Relaxed surfaces of GaGe2Bi (I-42d)

Miller indices refer to the conventional cell with roughly a = 6.1 Å, c = 12.3 Å. A slab's termination, or an adsorbate's site, needn't be the most stable one. Unless it was free, the lattice is the bulk crystal's, which may come from another functional.

A (112) slab with N added as an adsorbate (6 Bi, 6 Ga, 12 Ge and 1 N atoms), relaxed in RPBE with the first 16 atoms held:
25
Lattice="7.6025 0 0 0 8.7388 0 0 0 22.6466" pbc="T T F"
Bi 5.029 0.053 5.608
Bi 1.228 2.131 5.608
Ga 4.966 4.284 6.552
Ga 1.164 6.639 6.552
Ge 7.542 4.393 6.691
Ge 3.741 6.531 6.691
Ge 7.489 0.05 6.991
Ge 3.688 2.135 6.991
Ga 0 0 9.556
Ga 3.801 2.185 9.556
Bi 0 4.369 9.556
Bi 3.801 6.554 9.556
Ge 2.429 0.173 10.308
Ge 6.23 2.012 10.308
Ge 2.628 4.197 10.591
Ge 6.429 6.727 10.591
N 2.674 4.362 12.454
Ge 7.373 6.457 12.987
Bi 1.677 0.03 13.05
Bi 5.628 2.047 13.126
Ga 0.929 4.177 13.312
Ge 4.184 4.498 13.551
Ga 5.106 6.98 13.857
Ge 0.411 2.092 14.651
Ge 3.947 0.265 14.771

A (112) slab with N added as an adsorbate (6 Bi, 6 Ga, 12 Ge and 1 N atoms), relaxed in RPBE with the first 16 atoms held:
25
Lattice="7.6025 0 0 0 8.7388 0 0 0 22.6466" pbc="T T F"
Bi 5.029 0.053 5.608
Bi 1.228 2.131 5.608
Ga 4.966 4.284 6.552
Ga 1.164 6.639 6.552
Ge 7.542 4.393 6.691
Ge 3.741 6.531 6.691
Ge 7.489 0.05 6.991
Ge 3.688 2.135 6.991
Ga 0 0 9.556
Ga 3.801 2.185 9.556
Bi 0 4.369 9.556
Bi 3.801 6.554 9.556
Ge 2.429 0.173 10.308
Ge 6.23 2.012 10.308
Ge 2.628 4.197 10.591
Ge 6.429 6.727 10.591
Ge 3.471 4.775 12.952
Bi 5.745 2.5 13.084
Ga 5.576 6.726 13.07
Bi 2.542 8.292 13.099
Ge 0.66 6.148 13.494
N 1.759 4.676 13.939
Ga 0.815 3.046 14.1
Ge 5.531 0.107 14.683
Ge 0.459 0.688 14.728

A (112) slab (6 Bi, 6 Ga and 12 Ge atoms), relaxed in RPBE with the first 16 atoms held:
24
Lattice="7.6025 0 0 0 8.7388 0 0 0 22.6466" pbc="T T F"
Bi 5.029 0.053 5.608
Bi 1.228 2.131 5.608
Ga 4.966 4.284 6.552
Ga 1.164 6.639 6.552
Ge 7.542 4.393 6.691
Ge 3.741 6.531 6.691
Ge 7.489 0.05 6.991
Ge 3.688 2.135 6.991
Ga 0 0 9.556
Ga 3.801 2.185 9.556
Bi 0 4.369 9.556
Bi 3.801 6.554 9.556
Ge 2.429 0.173 10.308
Ge 6.23 2.012 10.308
Ge 2.628 4.197 10.591
Ge 6.429 6.727 10.591
Ge 3.304 4.26 13.121
Ge 1.521 6 13.098
Ga 6.77 6.908 13.092
Bi 2.796 8.481 13.08
Bi 6.204 2.302 13.166
Ga 1.489 2.608 13.618
Ge 5.785 8.599 14.722
Ge 0.604 0.703 14.903

A (112) slab with H added as an adsorbate (6 Bi, 6 Ga, 12 Ge and 1 H atoms), relaxed in RPBE with the first 16 atoms held:
25
Lattice="7.6025 0 0 0 8.7388 0 0 0 22.6466" pbc="T T F"
Bi 5.029 0.053 5.608
Bi 1.228 2.131 5.608
Ga 4.966 4.284 6.552
Ga 1.164 6.639 6.552
Ge 7.542 4.393 6.691
Ge 3.741 6.531 6.691
Ge 7.489 0.05 6.991
Ge 3.688 2.135 6.991
Ga 0 0 9.556
Ga 3.801 2.185 9.556
Bi 0 4.369 9.556
Bi 3.801 6.554 9.556
Ge 2.429 0.173 10.308
Ge 6.23 2.012 10.308
Ge 2.628 4.197 10.591
Ge 6.429 6.727 10.591
Bi 1.473 0.178 13.02
Bi 5.485 2.244 13.043
Ge 3.627 4.47 13.013
Ge 7.587 6.395 13.012
Ga 5.138 6.501 13.283
Ga 1.206 4.159 13.483
Ge 4.078 8.68 13.953
Ge 0.196 2.195 14.719
H 4.15 0.086 15.521

A (112) slab with H added as an adsorbate (6 Bi, 6 Ga, 12 Ge and 1 H atoms), relaxed in RPBE with the first 16 atoms held:
25
Lattice="7.6025 0 0 0 8.7388 0 0 0 22.6466" pbc="T T F"
Bi 5.029 0.053 5.608
Bi 1.228 2.131 5.608
Ga 4.966 4.284 6.552
Ga 1.164 6.639 6.552
Ge 7.542 4.393 6.691
Ge 3.741 6.531 6.691
Ge 7.489 0.05 6.991
Ge 3.688 2.135 6.991
Ga 0 0 9.556
Ga 3.801 2.185 9.556
Bi 0 4.369 9.556
Bi 3.801 6.554 9.556
Ge 2.429 0.173 10.308
Ge 6.23 2.012 10.308
Ge 2.628 4.197 10.591
Ge 6.429 6.727 10.591
Ge 4.234 4.583 12.745
Ga 1.305 4.201 12.899
Bi 1.827 0.055 13.065
Bi 5.663 2.106 13.067
Ge 0.125 6.475 13.086
Ga 5.31 6.884 13.327
H 3.034 4.461 13.892
Ge 0.559 2.288 14.406
Ge 4.259 0.068 14.574

A (112) slab with C added as an adsorbate (6 Bi, 1 C, 6 Ga and 12 Ge atoms), relaxed in RPBE with the first 16 atoms held:
25
Lattice="7.6025 0 0 0 8.7388 0 0 0 22.6466" pbc="T T F"
Bi 5.029 0.053 5.608
Bi 1.228 2.131 5.608
Ga 4.966 4.284 6.552
Ga 1.164 6.639 6.552
Ge 7.542 4.393 6.691
Ge 3.741 6.531 6.691
Ge 7.489 0.05 6.991
Ge 3.688 2.135 6.991
Ga 0 0 9.556
Ga 3.801 2.185 9.556
Bi 0 4.369 9.556
Bi 3.801 6.554 9.556
Ge 2.429 0.173 10.308
Ge 6.23 2.012 10.308
Ge 2.628 4.197 10.591
Ge 6.429 6.727 10.591
Bi 1.737 8.456 13.014
Bi 5.613 2.434 13.106
Ge 3.403 4.31 13.065
Ge 6.846 6.602 13.113
Ga 0.241 4.312 13.528
Ga 4.234 6.853 13.541
C 1.936 3.607 14.129
Ge 4.128 0.516 14.712
Ge 1.865 1.925 15.072

A (112) slab with C added as an adsorbate (6 Bi, 1 C, 6 Ga and 12 Ge atoms), relaxed in RPBE with the first 16 atoms held:
25
Lattice="7.6025 0 0 0 8.7388 0 0 0 22.6466" pbc="T T F"
Bi 5.029 0.053 5.608
Bi 1.228 2.131 5.608
Ga 4.966 4.284 6.552
Ga 1.164 6.639 6.552
Ge 7.542 4.393 6.691
Ge 3.741 6.531 6.691
Ge 7.489 0.05 6.991
Ge 3.688 2.135 6.991
Ga 0 0 9.556
Ga 3.801 2.185 9.556
Bi 0 4.369 9.556
Bi 3.801 6.554 9.556
Ge 2.429 0.173 10.308
Ge 6.23 2.012 10.308
Ge 2.628 4.197 10.591
Ge 6.429 6.727 10.591
Ge 7.302 6.704 13.013
Bi 1.906 8.517 13.028
Bi 5.382 2.073 13.083
Ge 3.112 4.225 13.121
Ga 3.891 6.609 13.572
Ga 0.584 4.339 13.677
C 7.126 2.826 14.301
Ge 5.738 8.093 14.522
Ge 0.118 1.292 15.237

A (001) slab with Bi5Ga beyond the crystal's formula (8 Bi, 4 Ga and 6 Ge atoms), relaxed in r2SCAN+rVV10:
18
Lattice="5.9955 0 0 0 5.9955 0 0 0 26.5226" pbc="T T F"
Bi 1.006 1.133 6.889
Bi 4.989 4.862 6.889
Ga 0 2.998 8.671
Bi 2.998 0 8.811
Ge 4.459 1.843 10.244
Ge 1.536 4.152 10.244
Bi 0 0 11.667
Ga 2.998 2.998 11.841
Ge 1.692 1.499 13.261
Ge 4.304 4.497 13.261
Ga 2.998 0 14.682
Bi 0 2.998 14.855
Ge 4.459 1.154 16.279
Ge 1.536 4.841 16.279
Bi 2.998 2.998 17.712
Ga 0 0 17.851
Bi 1.006 1.864 19.634
Bi 4.989 4.131 19.634

A (001) slab with BiGa beyond the crystal's formula (5 Bi, 5 Ga and 8 Ge atoms), relaxed in r2SCAN+rVV10:
18
Lattice="5.9955 0 0 0 5.9955 0 0 0 26.5226" pbc="T T F"
Bi 2.572 0.369 7.024
Ga 0.662 2.306 7.834
Ge 4.423 1.627 8.675
Ge 1.629 4.407 8.723
Ga 3.076 3.011 10.225
Bi 5.854 5.87 10.276
Ge 1.706 1.462 11.63
Ge 4.173 4.423 11.89
Bi 0.059 2.992 13.26
Ga 2.867 5.991 13.264
Ge 4.498 1.221 14.634
Ge 1.459 4.748 14.895
Bi 3.102 2.948 16.242
Ga 5.875 0.088 16.304
Ge 1.318 1.479 17.783
Ge 4.522 4.677 17.863
Ga 0.637 3.694 18.685
Bi 2.53 5.645 19.497

A (001) slab with Bi4Ge2 beyond the crystal's formula (7 Bi, 3 Ga and 8 Ge atoms), relaxed in r2SCAN+rVV10:
18
Lattice="5.9955 0 0 0 5.9955 0 0 0 26.5226" pbc="T T F"
Bi 2.616 0.351 7.049
Bi 0.426 2.586 7.034
Ge 4.433 1.639 8.707
Ge 1.65 4.391 8.76
Ga 3.093 3.029 10.254
Bi 5.888 5.899 10.251
Ge 1.735 1.457 11.637
Ge 4.237 4.451 11.876
Bi 0.088 2.99 13.26
Ga 2.907 5.983 13.262
Ge 4.498 1.249 14.644
Ge 1.495 4.74 14.888
Ga 5.896 0.077 16.268
Bi 3.1 2.942 16.271
Ge 1.334 1.452 17.762
Ge 4.576 4.668 17.816
Bi 0.401 3.408 19.49
Bi 2.588 5.647 19.472

A (114) slab (10 Bi, 10 Ga and 20 Ge atoms), relaxed in r2SCAN+rVV10 with the first 16 atoms held:
40
Lattice="8.4789 0 0 4.2394 10.4052 0 0 0 25.7231" pbc="T T F"
Ge 10.422 6.221 10.916
Bi 2.12 3.475 11.019
Ga 6.359 3.475 11.019
Ge 6.536 5.933 11.121
Ge 4.416 9.696 12.145
Bi 4.239 6.951 12.247
Ga 8.479 6.951 12.247
Ge 8.302 9.408 12.35
Ge 6.182 2.766 13.373
Ga 2.12 0.021 13.476
Bi 6.359 0.021 13.476
Ge 2.297 2.478 13.578
Ge 8.656 6.241 14.602
Ga 4.239 3.496 14.705
Bi 8.479 3.496 14.705
Ge 4.063 5.953 14.807
Ge 4.091 6.156 6.886
Bi 9.058 3.401 7.291
Ga 3.283 4.028 7.824
Ge 8.726 5.971 8.033
Ge 6.275 9.71 8.089
Ga 10.878 7.02 8.526
Bi 6.208 6.93 8.561
Ge 10.906 9.374 9.163
Ge 4.412 2.742 9.639
Ga 0.286 0.072 9.734
Bi 8.423 10.382 9.739
Ge 8.331 2.515 9.827
Ge 6.428 9.719 15.847
Ga 10.626 7.033 15.941
Bi 6.396 6.962 15.989
Ge 10.587 9.484 16.088
Ga 8.504 0.096 16.605
Ge 4.278 2.803 17.065
Ge 8.384 2.429 17.298
Bi 4.225 0.065 17.561
Ge 9.473 5.757 17.693
Ga 6.407 3.818 17.827
Ge 7.155 6.073 18.54
Bi 2.089 3.441 18.65

A (312) slab (12 Bi, 12 Ga and 24 Ge atoms), relaxed in r2SCAN+rVV10 with the first 20 atoms held:
48
Lattice="7.3722 0 0 -2.3795 16.2592 0 0 0 25.1612" pbc="T T F"
Ge -1.044 15.862 10.546
Ge 2.38 3.915 10.696
Ge 5.08 11.613 10.847
Ge 3.628 7.795 10.998
Bi 1.248 1.854 12.128
Ga 2.496 5.919 12.128
Ga 3.745 9.984 12.128
Bi 4.993 14.048 12.128
Ge 1.394 10.692 12.354
Ge 2.438 15.004 12.505
Ge 0.145 6.443 12.656
Ge 6.066 2.625 12.807
Ga 4.934 0.749 13.937
Ga 6.182 4.813 13.937
Bi 0.058 8.878 13.937
Bi 1.307 12.943 13.937
Ge 3.832 5.522 14.163
Ge 4.876 9.834 14.314
Ge 2.583 1.273 14.465
Ge -1.248 13.714 14.616
Ge 1.925 2.586 8.412
Ga 1.16 4.914 8.426
Ge 5.868 5.212 8.544
Bi 3.696 11.869 8.478
Bi 2.595 8.908 8.554
Ge -0.176 9.294 8.607
Ge 4.767 0.926 8.674
Ge 3.366 6.245 8.737
Ga -0.072 1.039 9.015
Ge 1.509 12.997 9.617
Ga 1.448 15.418 10.218
Bi 5.044 3.159 10.324
Ga 0.064 11.125 10.287
Bi -1.066 7.291 10.351
Ga 5.148 11.783 15.769
Ga -1.313 16.086 15.794
Bi 2.734 3.641 15.893
Bi 4.041 7.688 15.909
Ge 6.046 0.379 16.092
Ge -0.12 4.357 16.166
Ge 2.815 12.45 16.217
Ge 1.289 8.582 16.443
Ga -0.383 6.745 16.716
Ga 1.006 10.991 17.044
Ge -0.137 14.467 17.21
Bi 5.501 2.711 17.466
Bi 2.561 14.707 17.743
Ge -0.942 12.219 17.856

A (113) slab (16 Bi, 16 Ga and 32 Ge atoms), relaxed in r2SCAN+rVV10 with the first 24 atoms held:
64
Lattice="8.4789 0 0 4.2394 17.5289 0 0 0 25.8866" pbc="T T F"
Ge 4.416 11.005 10.877
Ge 8.302 10.748 11.12
Bi 4.239 8.301 11.363
Ga 8.479 8.301 11.363
Ge 10.422 14.618 11.606
Ge 6.536 14.361 11.849
Ga 6.359 11.914 12.092
Bi 10.599 11.914 12.092
Ge 0.177 0.702 12.335
Ge 4.063 0.446 12.579
Bi 4.239 15.527 12.822
Ga 8.479 15.527 12.822
Ge 6.182 4.316 13.065
Ge 2.297 4.059 13.308
Ga 2.12 1.612 13.551
Bi 6.359 1.612 13.551
Ge 8.656 7.929 13.794
Ge 4.063 7.672 14.037
Ga 4.239 5.225 14.28
Bi 8.479 5.225 14.28
Ge 6.182 11.542 14.523
Ge 10.775 11.285 14.767
Bi 6.359 8.838 15.01
Ga 10.599 8.838 15.01
Ge 10.722 10.36 6.895
Ge 8.443 14.032 7.633
Bi 5.754 7.67 7.691
Ga 3.055 8.385 8.121
Ge 6.078 10.317 8.079
Ge 2.007 0.202 8.392
Bi 8.595 11.344 8.447
Ga 3.938 11.454 8.384
Ge 3.949 13.867 8.726
Ge 4.364 3.844 9.065
Ga 10.273 14.979 9.071
Bi 6.369 15.062 9.192
Ge 10.704 17.355 9.439
Ga 8.608 1.01 9.847
Bi 4.15 1.193 9.905
Ge 8.207 3.424 10.121
Ge 1.937 7.382 10.106
Ge 6.514 7.164 10.324
Bi 2.155 4.66 10.583
Ga 6.156 4.708 10.593
Ge 8.478 15.17 15.273
Ge 4.22 14.981 15.541
Ga 4.194 12.53 15.733
Bi 8.46 12.454 15.791
Ga 10.599 16.188 15.944
Ge 2.145 1.088 15.969
Ge 6.402 1.1 16.286
Ga 8.567 2.215 16.649
Ge 4.148 4.703 16.696
Bi 6.396 16.024 16.859
Ge 8.46 4.648 17.006
Ga 6.268 5.691 17.344
Ge 2.076 8.468 17.437
Bi 4.155 2.1 17.552
Ge 5.363 11.503 17.631
Ge 6.443 8.099 17.715
Ga 8.415 9.56 18.04
Bi 2.151 5.815 18.266
Ge 7.684 11.901 18.431
Bi 4.274 9.331 18.896

A (323) slab (14 Bi, 14 Ga and 28 Ge atoms), relaxed in r2SCAN+rVV10 with the first 21 atoms held:
56
Lattice="11.2357 0 0 -4.8755 12.5571 0 0 0 24.8322" pbc="T T F"
Ge -0.648 10.569 10.367
Bi -1.638 8.02 10.687
Ge 6.303 11.683 10.687
Ga 5.58 9.357 11.072
Ge 7.027 0.53 11.392
Ga 1.561 10.694 11.456
Ge 3.276 2.09 11.84
Bi -2.457 12.031 11.84
Ge -0.609 3.359 11.904
Bi 9.636 0.81 12.224
Ge 6.341 4.473 12.224
Ga 5.618 2.147 12.608
Ge 2.19 5.877 12.928
Ga 1.6 3.484 12.992
Bi 8.817 4.82 13.377
Ge -1.562 7.437 13.377
Ge 5.789 8.706 13.44
Bi 4.799 6.157 13.761
Ge 1.504 9.819 13.76
Ga 0.781 7.494 14.145
Ge -2.647 11.224 14.465
Ge 4.045 12.344 7.035
Bi 6.635 8.715 7.246
Ge 4.76 1.218 7.312
Bi 3.659 9.617 7.531
Ge -3.452 11.07 7.86
Ga -1.155 11.759 8.28
Ga 10.962 0.151 8.369
Ge 4.077 5.343 8.581
Bi 7.213 1.203 8.727
Ge 0.515 2.41 8.866
Ge -0.046 6.603 8.919
Bi 3.228 2.721 9.141
Ge 8.002 3.8 9.243
Ga -0.826 4.321 9.565
Ge 6.976 7.783 9.84
Ga 6.225 5.382 9.859
Ge 3.262 9.362 10.237
Bi 2.383 6.717 10.297
Ga -3.216 8.852 14.526
Ge 9.584 0.146 14.942
Ge 5.534 1.319 14.943
Bi 3.971 10.036 15.033
Ga 0.75 0.481 15.19
Ge 1.573 2.768 15.342
Ga 7.86 1.793 15.56
Bi -0.045 11.283 15.55
Ge 8.818 4.031 16.056
Ge 1.172 6.546 16.336
Ge 4.782 5.073 16.356
Ge 6.828 8.144 16.503
Ga 7.118 5.703 16.609
Bi 3.903 2.554 16.761
Ga 3.47 7.047 17.007
Bi 0.108 4.193 17.22
Ge 4.768 9.087 17.596

A (211) slab (16 Bi, 16 Ga and 32 Ge atoms), relaxed in r2SCAN+rVV10 with the first 26 atoms held:
64
Lattice="11.2357 0 0 -0.0767 14.7442 0 0 0 24.9295" pbc="T T F"
Bi 2.38 6.136 10.502
Bi 2.342 13.509 10.502
Ge 3.276 1.323 11.047
Ge 3.237 8.695 11.047
Bi 9.598 7.364 11.156
Bi 9.559 14.736 11.156
Ge 10.626 2.551 11.374
Ge 10.588 9.923 11.374
Ga 5.618 1.219 11.81
Ga 5.58 8.591 11.81
Ge 6.341 3.574 11.919
Ge 6.303 10.946 11.919
Ga 1.6 2.446 12.465
Ga 1.561 9.818 12.465
Ge 2.19 4.8 12.901
Ge 2.151 12.172 12.901
Bi 8.817 3.674 13.119
Bi 8.779 11.046 13.119
Ge 9.674 6.232 13.665
Ge 9.636 13.604 13.665
Bi 4.799 4.901 13.773
Bi 4.761 12.273 13.773
Ge 5.828 0.088 13.991
Ge 5.789 7.46 13.991
Ga 0.781 6.128 14.428
Ga 0.742 13.5 14.428
Bi 7.722 1.313 7.828
Bi 6.586 8.645 7.874
Ga 10.42 0.786 8.267
Ge 0.654 9.252 8.404
Bi 3.124 2.407 8.533
Ga 10.316 4.689 8.503
Bi 3.483 9.734 8.542
Ge 3.997 12.502 8.52
Ge 4.046 5.036 8.594
Ge 8.05 3.81 8.828
Ge 7.739 10.861 8.84
Ge 0.457 2.775 8.921
Ge 0.119 6.875 9.088
Ga 10.198 11.023 9.147
Ge 11.108 13.378 9.188
Ga 6.142 12.442 9.829
Ga 6.19 4.984 9.863
Ge 7.051 0.027 10.202
Ge 6.953 7.321 10.238
Ge 1.479 1.117 14.541
Ge 1.512 8.527 14.583
Ga 8.05 0.156 15.173
Ga 7.88 6.931 15.157
Ge 8.578 9.352 15.509
Ge 8.765 2.608 15.653
Bi 3.884 0.834 15.883
Bi 3.956 8.336 15.909
Ge 3.707 3.674 16.147
Ge 1.378 4.549 16.248
Ge 4.686 11.004 16.25
Ge 10.763 12.194 16.166
Ga 7.213 11.239 16.409
Ga 2.684 12.789 16.378
Bi 11.117 9.52 16.634
Bi 0.092 2.193 16.678
Ga 5.938 4.494 16.664
Ge 8.306 4.927 16.855
Ge 8.639 13.192 16.877

A (102) slab (10 Bi, 10 Ga and 20 Ge atoms), relaxed in r2SCAN+rVV10:
40
Lattice="5.9955 0 0 0 17.0085 0 0 0 23.3188" pbc="T T F"
Ge 1.365 4.251 7
Ge 1.396 8.404 7.022
Bi 3.252 2.164 7.185
Bi 3.196 14.917 7.163
Ga 2.533 6.308 7.785
Ga 2.625 10.37 7.846
Ge 1.804 12.672 7.907
Ge 1.748 0.073 8.012
Bi 0.052 8.511 9.437
Ge 4.483 10.827 9.424
Ge 4.745 14.903 9.45
Bi 0.081 4.253 9.451
Ge 4.308 6.359 9.493
Ga 5.99 12.787 9.511
Ga 5.895 0.067 9.61
Ge 4.42 2.023 9.672
Ge 1.529 0.233 11.494
Ga 3.045 6.345 11.615
Bi 3.006 14.91 11.582
Ga 3.045 2.185 11.704
Ge 1.717 4.265 11.659
Bi 3.006 10.628 11.737
Ge 1.261 12.769 11.659
Ge 1.529 8.297 11.825
Ge 4.42 6.507 13.647
Ga 5.895 8.462 13.709
Ge 4.308 2.171 13.826
Ga 5.99 12.751 13.808
Bi 0.052 0.019 13.882
Bi 0.081 4.277 13.867
Ge 4.745 10.635 13.869
Ge 4.483 14.711 13.894
Ge 1.748 8.457 15.307
Ge 1.804 12.866 15.412
Ga 2.533 2.221 15.534
Ga 2.625 15.168 15.473
Bi 3.252 6.365 16.133
Bi 3.196 10.621 16.155
Ge 1.396 0.125 16.297
Ge 1.365 4.278 16.318

A (215) slab (12 Bi, 12 Ga and 24 Ge atoms), relaxed in r2SCAN+rVV10 with the first 19 atoms held:
48
Lattice="11.2357 0 0 -3.2376 10.7591 0 0 0 25.2951" pbc="T T F"
Ge 0.743 3.763 10.817
Ga 9.636 4.53 10.891
Ge 3.428 0.236 11.041
Bi 0.819 1.062 11.34
Ge 2.476 7.208 11.414
Bi 0 8.352 11.788
Ge 4.627 3.799 12.087
Ga 2.419 4.884 12.236
Ge 7.18 0.649 12.61
Ga 4.837 1.416 12.685
Ge 6.627 7.881 12.834
Bi 4.018 8.706 13.133
Ge 8.913 4.093 13.208
Bi 6.437 5.238 13.582
Ge -0.171 0.684 13.881
Ga 8.855 1.769 14.03
Ge -0.857 8.294 14.404
Ga 8.036 9.06 14.478
Ge 1.829 4.766 14.628
Ge 4.024 3.366 7.517
Bi -0.969 7.488 7.772
Bi 1.313 3.79 8.103
Ge 1.468 6.479 8.339
Ga 3.951 1.055 8.358
Ge -1.085 10.148 8.603
Ge 8.265 3.494 9.055
Ga 3.201 8.005 9.145
Ge 2.584 10.398 9.07
Ge 7.693 10.441 9.218
Bi 5.639 4.311 9.58
Ge 5.446 7.076 9.578
Bi 8.115 0.845 9.982
Ge -1.817 6.871 10.313
Ga 7.388 8.286 10.439
Ge 3.968 1.263 15.001
Bi -0.78 5.609 14.98
Ga 0.987 9.604 15.345
Bi 1.434 2.159 15.635
Ge 3.162 8.511 15.793
Ga 3.463 6.086 15.853
Ge 5.664 5.067 16.248
Ge 8 1.502 16.329
Ge 7.15 8.648 16.684
Bi 5.468 2.393 17.004
Ga 7.632 6.295 17.128
Ga 9.112 3.422 17.308
Bi 4.847 9.802 17.586
Ge -1.288 5.624 17.795

A (213) slab (10 Bi, 10 Ga and 20 Ge atoms), relaxed in r2SCAN+rVV10 with the first 15 atoms held:
40
Lattice="7.3722 0 0 2.4379 13.1828 0 0 0 25.1489" pbc="T T F"
Ga 3.686 10.225 10.669
Ge 3.802 1.569 10.855
Bi 7.372 12.27 11.227
Ge 7.285 3.538 11.692
Bi 1.248 1.133 11.784
Ge 3.599 5.242 12.156
Ga 4.934 3.178 12.342
Ge 7.488 7.363 12.435
Ga 1.248 5.223 12.9
Ge 3.802 9.749 13.086
Bi 4.934 7.268 13.457
Ge 7.285 11.718 13.922
Bi 8.62 9.313 14.015
Ge 1.161 0.24 14.387
Ga 4.934 11.358 14.573
Bi 6.032 11.478 7.397
Ge 1.898 4.457 7.729
Ge 1.291 0.026 7.879
Ga 8.506 13.077 7.972
Ge 5.876 6.641 8.318
Ge 4.995 2.08 8.417
Ga 2.504 2.181 8.431
Bi 6.824 4.15 9.061
Bi 3.412 6.084 9.519
Ge 6.011 10.273 9.84
Ge 2.131 8.452 9.897
Ga 7.092 8.045 10.022
Ge 2.652 12.384 10.132
Ge 4.843 2.559 14.707
Ga 6.132 0.491 15.049
Ge 1.237 4.464 15.269
Bi 2.461 2.101 16.006
Ga 2.508 6.343 16.213
Ge 4.966 6.571 16.151
Bi 6.189 4.141 16.547
Ge 8.712 8.462 16.651
Ga 6.235 8.599 16.773
Ge 7.761 12.123 16.809
Ge 5.406 10.88 16.942
Bi 2.47 10.634 17.908

A (110) slab (6 Bi, 6 Ga and 12 Ge atoms), relaxed in r2SCAN+rVV10:
24
Lattice="7.3722 0 0 -2.4964 6.9367 0 0 0 25.4122" pbc="T T F"
Ge -0.141 2.673 6.965
Bi -2.264 6.803 7.132
Ga 2.011 3.572 7.827
Ge 2.65 5.927 7.91
Ge 3.641 2.519 9.381
Ga 3.627 0.044 9.497
Bi -1.122 3.486 9.469
Ge -1.235 6.243 9.625
Ge 2.547 6.194 11.405
Ga -2.472 6.929 11.628
Bi 2.439 3.446 11.691
Ge -0.136 2.448 11.818
Ge -1.384 5.916 13.594
Bi 1.19 6.914 13.721
Ga -1.223 3.461 13.784
Ge 3.796 2.726 14.008
Ge 0.013 2.774 15.788
Bi 0.127 0.017 15.943
Ga 2.379 3.513 15.915
Ge 2.393 5.987 16.031
Ge 3.898 2.459 17.502
Ga 3.259 0.104 17.586
Bi -1.015 3.335 18.28
Ge -1.389 6.142 18.447
